Relaxed structures from a DFT study of B on C's site at the intrinsic stacking fault on (111) in C (Fd-3m)

They can include metastable forms, forms that only their symmetry keeps from distorting, and reference structures, such as a clean host or a free molecule. Many lattices were held, and may come from another functional. Learned potentials proposed many of the starting structures, and made any amorphous part.

A periodic cell with the fault and a point defect at one site (1 B and 263 C atoms, charge -1), relaxed in r2SCAN:
264
Lattice="7.5537 -4.3611 0 0 8.7223 0 0 0 22.6721" pbc="T T T"
C 3.778 -2.181 1.513
C 6.295 -2.181 1.513
C 0.001 0 1.513
C 2.519 0 1.513
C 5.037 0 1.513
C 1.26 2.18 1.513
C 3.778 2.18 1.513
C 6.296 2.18 1.513
C 0.001 4.361 1.513
C 2.519 4.361 1.513
C 5.037 4.361 1.513
C 1.26 6.542 1.513
C 5.036 -2.908 2.027
C 1.26 -0.727 2.027
C 3.778 -0.727 2.027
C 6.295 -0.727 2.027
C 0.001 1.454 2.027
C 2.519 1.454 2.027
C 5.037 1.454 2.027
C 1.26 3.634 2.027
C 3.778 3.634 2.027
C 6.296 3.634 2.027
C 0.001 5.815 2.027
C 2.519 5.815 2.027
C 5.036 -2.908 3.569
C 1.26 -0.727 3.569
C 3.778 -0.727 3.568
C 6.295 -0.727 3.569
C 0.001 1.453 3.569
C 2.519 1.453 3.569
C 5.037 1.454 3.569
C 1.26 3.634 3.568
C 3.778 3.634 3.569
C 6.296 3.634 3.568
C 0.001 5.814 3.569
C 2.519 5.814 3.569
C 6.295 -3.634 4.083
C 2.519 -1.454 4.083
C 5.036 -1.454 4.083
C 1.26 0.727 4.084
C 3.778 0.727 4.083
C 6.296 0.727 4.084
C 0.001 2.907 4.083
C 2.519 2.907 4.083
C 5.037 2.908 4.083
C 1.26 5.087 4.083
C 3.778 5.088 4.084
C 0.001 7.268 4.083
C 6.295 -3.635 5.624
C 2.519 -1.455 5.625
C 5.036 -1.454 5.624
C 1.26 0.726 5.625
C 3.778 0.727 5.625
C 6.296 0.726 5.626
C 0.001 2.907 5.625
C 2.519 2.907 5.625
C 5.038 2.907 5.624
C 1.26 5.087 5.624
C 3.778 5.088 5.626
C 0.001 7.268 5.625
C 3.777 -2.181 6.14
C 6.294 -2.18 6.138
C 0 -0.001 6.139
C 2.519 -0.001 6.139
C 5.036 0 6.14
C 1.26 2.181 6.139
C 3.78 2.181 6.138
C 6.296 2.18 6.14
C 0.001 4.36 6.14
C 2.519 4.36 6.14
C 5.037 4.361 6.14
C 1.26 6.539 6.138
C 3.778 -2.181 7.683
C 6.294 -2.18 7.678
C 0.001 -0.001 7.68
C 2.519 -0.001 7.68
C 5.037 0 7.683
C 1.26 2.181 7.68
C 3.78 2.181 7.678
C 6.296 2.18 7.683
C 0.001 4.36 7.683
C 2.519 4.36 7.683
C 5.037 4.361 7.683
C 1.26 6.539 7.678
C 5.037 -2.907 8.197
C 7.549 -2.905 8.191
C 3.777 -0.727 8.198
C 6.295 -0.727 8.197
C 2.525 1.457 8.191
C 5.037 1.454 8.197
C 1.26 3.633 8.198
C 3.779 3.634 8.197
C 6.297 3.634 8.198
C 0.002 5.814 8.197
C 2.519 5.814 8.197
C 1.26 7.989 8.191
C 5.038 -2.908 9.739
C 1.26 -0.724 9.726
C 3.776 -0.726 9.742
C 6.296 -0.728 9.739
C 0.004 1.451 9.726
C 2.516 1.451 9.726
C 5.036 1.453 9.739
C 1.26 3.632 9.742
C 3.778 3.633 9.739
C 6.298 3.635 9.742
C 0.002 5.815 9.739
C 2.519 5.815 9.739
C 1.26 0.727 10.218
C 6.298 -3.632 10.257
C 5.036 -1.453 10.257
C 3.776 0.729 10.257
C 6.296 0.726 10.256
C 0 2.903 10.257
C 2.521 2.903 10.257
C 5.038 2.908 10.257
C 1.26 5.086 10.257
C 3.778 5.088 10.256
C 0.005 7.269 10.258
C 2.515 7.269 10.258
C 6.289 -3.625 11.827
C 5.034 -1.452 11.822
C 7.543 -1.453 11.827
B 1.26 0.727 11.819
C 3.785 0.736 11.827
C 6.296 0.727 11.822
C 2.531 2.908 11.827
C 5.041 2.909 11.823
C 1.26 5.083 11.823
C 3.778 5.088 11.822
C 0.006 7.258 11.827
C 2.515 7.257 11.827
C 3.775 -0.725 12.341
C 6.292 -0.72 12.339
C 7.551 1.446 12.339
C 5.046 1.453 12.339
C 1.26 3.63 12.341
C 3.782 3.641 12.339
C 6.3 3.636 12.341
C 2.524 5.807 12.339
C 5.028 5.814 12.339
C 7.523 -2.889 12.355
C 2.551 1.472 12.355
C 1.26 7.959 12.355
C 5.035 -2.908 13.905
C 7.547 -2.903 13.906
C 3.776 -0.726 13.906
C 6.295 -0.725 13.905
C 2.527 1.458 13.906
C 5.039 1.454 13.905
C 1.26 3.631 13.906
C 3.779 3.636 13.905
C 6.298 3.635 13.906
C 0 5.813 13.905
C 2.52 5.813 13.905
C 1.26 7.986 13.906
C 6.295 -3.633 14.426
C 5.035 -1.453 14.423
C 7.553 -1.454 14.426
C 1.26 0.727 14.421
C 3.779 0.728 14.426
C 6.296 0.727 14.424
C 2.521 2.907 14.427
C 5.039 2.908 14.423
C 1.26 5.086 14.423
C 3.778 5.088 14.424
C 0.002 7.267 14.426
C 2.518 7.267 14.426
C 2.52 -1.455 15.965
C 5.037 -1.454 15.964
C 1.26 0.727 15.961
C 3.78 0.726 15.965
C 6.296 0.727 15.965
C 0.001 2.909 15.965
C 2.519 2.909 15.965
C 5.037 2.907 15.964
C 1.26 5.088 15.964
C 3.778 5.088 15.965
C 6.294 5.087 15.965
C 0 7.267 15.965
C 3.778 -2.181 16.479
C 6.296 -2.181 16.479
C 0.001 0 16.478
C 2.519 0 16.478
C 5.037 0 16.48
C 1.26 2.18 16.478
C 3.778 2.181 16.479
C 6.296 2.18 16.48
C 0.001 4.361 16.479
C 2.519 4.361 16.48
C 5.037 4.361 16.479
C 1.26 6.541 16.479
C 3.778 -2.181 18.02
C 6.296 -2.181 18.02
C 0.001 0 18.019
C 2.519 0 18.019
C 5.037 0 18.02
C 1.26 2.181 18.019
C 3.778 2.18 18.02
C 6.295 2.18 18.02
C 0.001 4.362 18.02
C 2.519 4.362 18.02
C 5.037 4.361 18.02
C 1.26 6.541 18.02
C 5.037 -2.908 18.534
C 1.26 -0.727 18.533
C 3.778 -0.727 18.534
C 6.296 -0.727 18.534
C 0.001 1.454 18.533
C 2.519 1.454 18.533
C 5.037 1.453 18.534
C 1.26 3.634 18.534
C 3.778 3.634 18.534
C 6.296 3.634 18.534
C 0.001 5.815 18.534
C 2.519 5.815 18.534
C 5.037 -2.908 20.075
C 1.26 -0.727 20.074
C 3.778 -0.727 20.075
C 6.296 -0.727 20.075
C 0.001 1.454 20.075
C 2.519 1.453 20.074
C 5.037 1.453 20.075
C 1.26 3.634 20.075
C 3.778 3.634 20.075
C 6.296 3.634 20.075
C 0.001 5.815 20.075
C 2.519 5.815 20.075
C 6.296 -3.634 20.589
C 2.519 -1.454 20.589
C 5.037 -1.454 20.589
C 1.26 0.727 20.589
C 3.778 0.727 20.589
C 6.296 0.727 20.589
C 0.001 2.907 20.589
C 2.519 2.907 20.589
C 5.037 2.907 20.589
C 1.26 5.088 20.589
C 3.778 5.088 20.589
C 0.001 7.268 20.589
C 6.296 -3.634 22.13
C 2.519 -1.454 22.13
C 5.037 -1.454 22.13
C 1.26 0.727 22.13
C 3.778 0.727 22.13
C 6.296 0.727 22.13
C 0.001 2.907 22.13
C 2.519 2.907 22.13
C 5.037 2.907 22.13
C 1.26 5.088 22.13
C 3.778 5.088 22.13
C 0.001 7.268 22.13
C 3.778 -2.181 22.644
C 6.296 -2.181 22.644
C 0.001 0 22.644
C 2.519 0 22.644
C 5.037 0 22.644
C 1.26 2.18 22.644
C 3.778 2.18 22.644
C 6.296 2.18 22.644
C 0.001 4.361 22.644
C 2.519 4.361 22.644
C 5.037 4.361 22.644
C 1.26 6.542 22.644

A periodic cell with the fault and a point defect at one site (1 B and 263 C atoms, charge -1), relaxed in r2SCAN:
264
Lattice="7.5537 -4.3611 0 0 8.7223 0 0 0 22.6721" pbc="T T T"
C 3.777 -2.18 1.513
C 6.296 -2.181 1.513
C 0.001 0 1.513
C 2.519 0 1.513
C 5.037 0 1.514
C 1.26 2.18 1.513
C 3.778 2.181 1.513
C 6.296 2.181 1.513
C 0.001 4.361 1.513
C 2.519 4.361 1.513
C 5.036 4.361 1.513
C 1.26 6.542 1.514
C 5.036 -2.907 2.028
C 1.26 -0.727 2.028
C 3.777 -0.726 2.028
C 6.296 -0.727 2.028
C 0.001 1.454 2.028
C 2.519 1.454 2.028
C 5.037 1.454 2.028
C 1.26 3.634 2.027
C 3.778 3.634 2.028
C 6.296 3.635 2.027
C 0.001 5.815 2.028
C 2.519 5.815 2.028
C 5.036 -2.907 3.569
C 1.26 -0.727 3.57
C 3.777 -0.726 3.569
C 6.295 -0.727 3.569
C 0.001 1.454 3.57
C 2.518 1.454 3.57
C 5.037 1.454 3.569
C 1.259 3.634 3.569
C 3.778 3.635 3.569
C 6.296 3.635 3.568
C 0.001 5.815 3.569
C 2.518 5.815 3.569
C 6.295 -3.634 4.084
C 2.518 -1.454 4.084
C 5.035 -1.453 4.082
C 1.26 0.727 4.085
C 3.777 0.727 4.084
C 6.295 0.727 4.084
C 0 2.907 4.084
C 2.518 2.908 4.084
C 5.037 2.908 4.083
C 1.259 5.087 4.083
C 3.777 5.088 4.084
C 0.001 7.269 4.084
C 6.295 -3.634 5.625
C 2.518 -1.454 5.626
C 5.035 -1.453 5.623
C 1.26 0.727 5.628
C 3.778 0.728 5.625
C 6.295 0.727 5.626
C 0 2.907 5.625
C 2.519 2.907 5.625
C 5.038 2.909 5.623
C 1.259 5.087 5.623
C 3.777 5.088 5.626
C 0.001 7.268 5.625
C 3.777 -2.18 6.14
C 6.292 -2.178 6.137
C 0.001 0 6.142
C 2.519 0 6.143
C 5.036 0.001 6.14
C 1.259 2.181 6.142
C 3.781 2.183 6.137
C 6.296 2.181 6.14
C 0 4.36 6.14
C 2.518 4.361 6.14
C 5.037 4.362 6.14
C 1.259 6.538 6.137
C 3.776 -2.18 7.682
C 6.292 -2.179 7.675
C 0.001 0.001 7.685
C 2.518 0.001 7.685
C 5.036 0.001 7.682
C 1.26 2.179 7.685
C 3.78 2.182 7.675
C 6.296 2.181 7.682
C 0 4.36 7.683
C 2.519 4.36 7.682
C 5.037 4.362 7.682
C 1.259 6.538 7.675
C 5.034 -2.906 8.195
C 7.544 -2.901 8.197
C 3.776 -0.726 8.197
C 6.293 -0.726 8.195
C 2.529 1.46 8.197
C 5.038 1.455 8.195
C 1.259 3.632 8.198
C 3.779 3.635 8.196
C 6.297 3.635 8.198
C 0.001 5.813 8.195
C 2.518 5.813 8.195
C 1.26 7.984 8.197
C 7.524 -2.89 9.725
C 3.774 -0.725 9.739
C 6.291 -0.72 9.739
C 7.551 1.447 9.74
C 2.548 1.471 9.726
C 5.044 1.454 9.74
C 1.26 3.63 9.739
C 3.781 3.641 9.74
C 6.299 3.636 9.739
C 2.522 5.808 9.739
C 5.029 5.815 9.739
C 1.26 7.961 9.726
C 6.288 -3.625 10.25
C 7.543 -1.453 10.249
C 3.784 0.736 10.249
C 2.53 2.908 10.25
C 0.005 7.258 10.25
C 2.514 7.258 10.25
C 5.033 -1.452 10.253
B 1.259 0.727 10.255
C 6.295 0.727 10.252
C 5.04 2.91 10.254
C 1.259 5.084 10.254
C 3.777 5.088 10.252
C 6.298 -3.632 11.819
C 5.035 -1.453 11.819
C 3.775 0.729 11.819
C 6.295 0.727 11.819
C -0.001 2.904 11.819
C 2.52 2.904 11.819
C 5.037 2.908 11.819
C 1.26 5.087 11.819
C 3.777 5.088 11.819
C 0.004 7.269 11.819
C 2.515 7.269 11.819
C 1.26 0.727 11.855
C 5.037 -2.908 12.34
C 3.776 -0.726 12.338
C 6.296 -0.728 12.34
C 5.036 1.453 12.341
C 1.259 3.632 12.338
C 3.777 3.634 12.341
C 6.297 3.635 12.338
C 0.001 5.816 12.341
C 2.518 5.816 12.341
C 1.259 -0.722 12.353
C 0.005 1.451 12.353
C 2.515 1.451 12.353
C 5.036 -2.907 13.905
C 7.55 -2.905 13.913
C 3.776 -0.726 13.905
C 6.295 -0.727 13.906
C 2.523 1.456 13.913
C 5.037 1.454 13.906
C 1.26 3.633 13.905
C 3.778 3.634 13.906
C 6.297 3.635 13.905
C 0.001 5.814 13.906
C 2.518 5.814 13.906
C 1.259 7.99 13.913
C 6.294 -3.634 14.427
C 5.035 -1.453 14.423
C 1.259 0.727 14.429
C 3.778 0.727 14.427
C 6.295 0.727 14.424
C 0 2.908 14.427
C 2.519 2.908 14.427
C 5.037 2.908 14.423
C 1.259 5.087 14.424
C 3.777 5.088 14.424
C 0.001 7.267 14.427
C 2.518 7.267 14.427
C 2.52 -1.455 15.966
C 5.036 -1.454 15.964
C 1.26 0.727 15.966
C 3.779 0.726 15.966
C 6.296 0.727 15.965
C 0.001 2.909 15.966
C 2.519 2.908 15.966
C 5.037 2.907 15.965
C 1.26 5.088 15.965
C 3.778 5.088 15.965
C 6.294 5.087 15.966
C 0 7.268 15.966
C 3.778 -2.181 16.48
C 6.295 -2.181 16.479
C 0 0 16.48
C 2.519 0 16.48
C 5.037 0 16.48
C 1.26 2.181 16.48
C 3.778 2.181 16.479
C 6.295 2.18 16.48
C 0.001 4.361 16.48
C 2.519 4.361 16.48
C 5.036 4.361 16.48
C 1.26 6.541 16.48
C 3.778 -2.181 18.021
C 6.296 -2.181 18.02
C 0 0 18.02
C 2.519 0 18.021
C 5.037 -0.001 18.021
C 1.26 2.181 18.021
C 3.778 2.18 18.021
C 6.295 2.18 18.021
C 0.001 4.362 18.021
C 2.519 4.361 18.021
C 5.036 4.361 18.021
C 1.26 6.541 18.021
C 5.037 -2.908 18.535
C 1.26 -0.727 18.535
C 3.778 -0.727 18.535
C 6.296 -0.727 18.535
C 0.001 1.453 18.535
C 2.519 1.453 18.535
C 5.037 1.453 18.535
C 1.26 3.634 18.535
C 3.777 3.634 18.535
C 6.295 3.634 18.535
C 0.001 5.815 18.535
C 2.519 5.815 18.535
C 5.037 -2.907 20.076
C 1.26 -0.727 20.075
C 3.778 -0.727 20.076
C 6.296 -0.727 20.076
C 0.001 1.454 20.075
C 2.519 1.454 20.075
C 5.036 1.454 20.076
C 1.26 3.634 20.076
C 3.777 3.634 20.076
C 6.295 3.634 20.076
C 0.001 5.815 20.076
C 2.519 5.815 20.076
C 6.295 -3.634 20.589
C 2.519 -1.454 20.589
C 5.037 -1.454 20.59
C 1.26 0.727 20.589
C 3.777 0.727 20.589
C 6.296 0.727 20.59
C 0.001 2.907 20.589
C 2.518 2.907 20.59
C 5.036 2.907 20.589
C 1.26 5.088 20.59
C 3.778 5.088 20.59
C 0.001 7.269 20.59
C 6.296 -3.634 22.13
C 2.519 -1.454 22.13
C 5.037 -1.454 22.13
C 1.26 0.727 22.13
C 3.778 0.727 22.13
C 6.296 0.727 22.13
C 0.001 2.907 22.13
C 2.519 2.908 22.13
C 5.037 2.908 22.13
C 1.26 5.088 22.13
C 3.778 5.088 22.13
C 0.001 7.269 22.13
C 3.778 -2.18 22.644
C 6.296 -2.181 22.644
C 0.001 0 22.644
C 2.519 0 22.644
C 5.037 0 22.645
C 1.26 2.181 22.644
C 3.778 2.181 22.644
C 6.296 2.181 22.644
C 0.001 4.361 22.644
C 2.519 4.361 22.645
C 5.037 4.361 22.644
C 1.26 6.542 22.644

A periodic cell with the fault and a point defect at one site (1 B and 263 C atoms, charge -1), relaxed in r2SCAN:
264
Lattice="7.5537 -4.3611 0 0 8.7223 0 0 0 22.6721" pbc="T T T"
C 3.777 -2.181 1.513
C 6.295 -2.181 1.513
C 0 0 1.512
C 2.518 0 1.513
C 5.036 0 1.512
C 1.259 2.181 1.513
C 3.777 2.181 1.513
C 6.295 2.181 1.513
C 0 4.361 1.513
C 2.518 4.361 1.512
C 5.036 4.361 1.513
C 1.259 6.541 1.513
C 5.036 -2.907 2.027
C 1.259 -0.727 2.027
C 3.777 -0.727 2.027
C 6.294 -0.727 2.027
C 0 1.454 2.027
C 2.518 1.454 2.027
C 5.036 1.454 2.027
C 1.259 3.634 2.027
C 3.777 3.634 2.027
C 6.296 3.635 2.027
C 0 5.815 2.027
C 2.518 5.814 2.027
C 5.036 -2.908 3.569
C 1.259 -0.727 3.568
C 3.777 -0.727 3.568
C 6.294 -0.727 3.568
C 0 1.454 3.568
C 2.518 1.454 3.569
C 5.036 1.454 3.568
C 1.259 3.634 3.568
C 3.778 3.634 3.568
C 6.296 3.635 3.568
C 0 5.815 3.569
C 2.518 5.814 3.568
C 6.295 -3.634 4.083
C 5.036 -1.454 4.083
C 7.552 -1.453 4.081
C 1.259 0.726 4.083
C 3.778 0.727 4.083
C 6.295 0.727 4.083
C 2.518 2.908 4.083
C 5.038 2.909 4.081
C 1.259 5.088 4.083
C 3.777 5.088 4.083
C 0 7.269 4.083
C 2.518 7.266 4.081
C 6.295 -3.634 5.626
C 5.036 -1.454 5.626
C 7.552 -1.453 5.621
C 1.259 0.727 5.624
C 3.778 0.727 5.624
C 6.295 0.727 5.626
C 2.518 2.908 5.624
C 5.038 2.908 5.621
C 1.259 5.088 5.626
C 3.777 5.088 5.626
C 0.001 7.268 5.626
C 2.518 7.267 5.621
C 3.777 -2.181 6.14
C 6.295 -2.18 6.14
C 0 0 6.141
C 2.518 -0.007 6.135
C 5.036 0 6.141
C 1.254 2.184 6.135
C 3.783 2.184 6.135
C 6.295 2.181 6.14
C 0 4.361 6.14
C 2.518 4.361 6.141
C 5.037 4.361 6.14
C 1.26 6.541 6.14
C 3.778 -2.179 7.684
C 6.297 -2.182 7.683
C 0.001 0 7.685
C 2.518 0.004 7.672
C 5.036 0 7.685
C 1.263 2.179 7.672
C 3.774 2.179 7.672
C 6.294 2.179 7.683
C 0.002 4.36 7.684
C 2.518 4.361 7.685
C 5.035 4.36 7.683
C 1.259 6.544 7.683
C 5.036 -2.907 8.197
C 1.26 -0.725 8.198
C 3.777 -0.725 8.199
C 6.297 -0.728 8.198
C 0.003 1.453 8.199
C 2.518 1.454 8.159
C 5.034 1.453 8.199
C 1.261 3.633 8.199
C 3.776 3.633 8.199
C 6.294 3.634 8.198
C 0.001 5.815 8.197
C 2.518 5.817 8.198
C 5.037 -2.907 9.74
C 7.548 -2.916 9.745
C 3.788 -0.728 9.745
C 6.299 -0.729 9.74
C 5.043 1.445 9.745
B 2.518 1.454 9.738
C 1.264 3.644 9.745
C 3.773 3.644 9.745
C 6.292 3.632 9.74
C 0 5.815 9.74
C 2.519 5.819 9.741
C 1.249 7.994 9.745
C 5.04 -1.461 10.254
C 2.519 -1.45 10.256
C 1.228 0.708 10.27
C 3.809 0.709 10.27
C 6.304 0.727 10.253
C 0.004 2.906 10.256
C 2.519 2.944 10.27
C 5.033 2.906 10.256
C 7.551 2.9 10.254
C 1.255 5.095 10.254
C 3.782 5.095 10.254
C 6.287 5.089 10.253
C 2.518 -1.451 11.821
C 5.038 -1.456 11.82
C 1.251 0.722 11.822
C 3.786 0.722 11.821
C 6.297 0.727 11.82
C 0.003 2.906 11.821
C 2.518 2.917 11.822
C 5.034 2.906 11.821
C 1.258 5.09 11.82
C 3.778 5.09 11.82
C 6.293 5.088 11.82
C -0.001 7.267 11.82
C 5.037 -2.908 12.343
C 1.257 -0.727 12.345
C 3.78 -0.727 12.345
C 6.297 -0.728 12.341
C 0 1.452 12.345
C 2.518 1.454 12.34
C 5.037 1.452 12.345
C 1.261 3.636 12.345
C 3.776 3.636 12.345
C 6.294 3.633 12.341
C 0 5.815 12.343
C 2.519 5.817 12.341
C 5.036 -2.907 13.906
C 7.553 -2.907 13.907
C 3.778 -0.728 13.907
C 6.295 -0.727 13.906
C 2.518 1.454 13.903
C 5.037 1.454 13.907
C 1.259 3.635 13.907
C 3.778 3.635 13.907
C 6.295 3.634 13.906
C 0.001 5.815 13.907
C 2.519 5.815 13.906
C 1.259 7.994 13.907
C 6.295 -3.634 14.425
C 2.518 -1.454 14.425
C 5.036 -1.454 14.425
C 1.259 0.727 14.424
C 3.777 0.727 14.424
C 6.295 0.727 14.425
C 0 2.908 14.425
C 2.518 2.907 14.424
C 5.037 2.908 14.425
C 1.259 5.088 14.425
C 3.778 5.088 14.425
C 0 7.268 14.425
C 6.295 -3.635 15.965
C 2.518 -1.454 15.965
C 5.036 -1.454 15.965
C 1.259 0.727 15.964
C 3.777 0.727 15.964
C 6.295 0.726 15.965
C 0 2.907 15.965
C 2.518 2.907 15.964
C 5.036 2.907 15.965
C 1.259 5.088 15.965
C 3.777 5.088 15.965
C 0 7.268 15.965
C 3.777 -2.181 16.479
C 6.295 -2.181 16.479
C 0 0 16.479
C 2.518 0 16.479
C 5.036 0 16.479
C 1.259 2.18 16.479
C 3.777 2.18 16.479
C 6.295 2.18 16.479
C 0 4.361 16.479
C 2.518 4.361 16.479
C 5.036 4.361 16.479
C 1.259 6.542 16.479
C 3.777 -2.181 18.02
C 6.295 -2.181 18.02
C 0 0 18.02
C 2.518 0 18.02
C 5.036 0 18.02
C 1.259 2.181 18.02
C 3.777 2.18 18.02
C 6.295 2.18 18.02
C 0 4.361 18.02
C 2.518 4.361 18.02
C 5.036 4.361 18.02
C 1.259 6.542 18.02
C 5.036 -2.907 18.534
C 1.259 -0.727 18.534
C 3.777 -0.727 18.534
C 6.295 -0.727 18.534
C 0 1.454 18.534
C 2.518 1.453 18.534
C 5.036 1.454 18.534
C 1.259 3.634 18.534
C 3.777 3.634 18.534
C 6.295 3.634 18.534
C 0 5.815 18.534
C 2.518 5.815 18.534
C 5.036 -2.908 20.075
C 1.259 -0.727 20.075
C 3.777 -0.727 20.075
C 6.295 -0.727 20.075
C 0 1.454 20.075
C 2.518 1.453 20.075
C 5.036 1.454 20.075
C 1.259 3.634 20.075
C 3.777 3.634 20.075
C 6.295 3.634 20.075
C 0 5.815 20.075
C 2.518 5.815 20.075
C 6.295 -3.634 20.589
C 2.518 -1.454 20.589
C 5.036 -1.454 20.589
C 1.259 0.727 20.589
C 3.777 0.727 20.589
C 6.295 0.727 20.589
C 0 2.907 20.589
C 2.518 2.907 20.589
C 5.036 2.907 20.589
C 1.259 5.088 20.589
C 3.777 5.088 20.589
C 0 7.268 20.589
C 6.295 -3.634 22.129
C 2.518 -1.454 22.13
C 5.036 -1.454 22.13
C 1.259 0.727 22.13
C 3.777 0.727 22.13
C 6.295 0.727 22.13
C 0 2.907 22.13
C 2.518 2.907 22.13
C 5.036 2.907 22.13
C 1.259 5.088 22.13
C 3.777 5.088 22.13
C 0 7.268 22.129
C 3.777 -2.181 22.644
C 6.295 -2.181 22.644
C 0 0 22.644
C 2.518 0 22.644
C 5.036 0 22.644
C 1.259 2.18 22.644
C 3.777 2.18 22.644
C 6.295 2.18 22.644
C 0 4.361 22.644
C 2.518 4.361 22.644
C 5.036 4.361 22.644
C 1.259 6.541 22.644
